Relaxed surfaces of InSn2S4 (R-3m)

Miller indices refer to the conventional cell with roughly a = 3.8 Å, c = 36.5 Å. A slab's termination, or an adsorbate's site, needn't be the most stable one. Unless it was free, the lattice is the bulk crystal's, which may come from another functional.

A (0001) slab (1 In, 4 S and 2 Sn atoms), relaxed in r2SCAN+rVV10:
7
Lattice="3.8443 0 0 -1.9221 3.3293 0 0 0 24.2077" pbc="T T F"
S 0 0 7.183
Sn 0 2.22 8.549
S 1.922 1.11 10.647
In 0 0 12.104
S 0 2.22 13.561
Sn 1.922 1.11 15.659
S 0 0 17.025
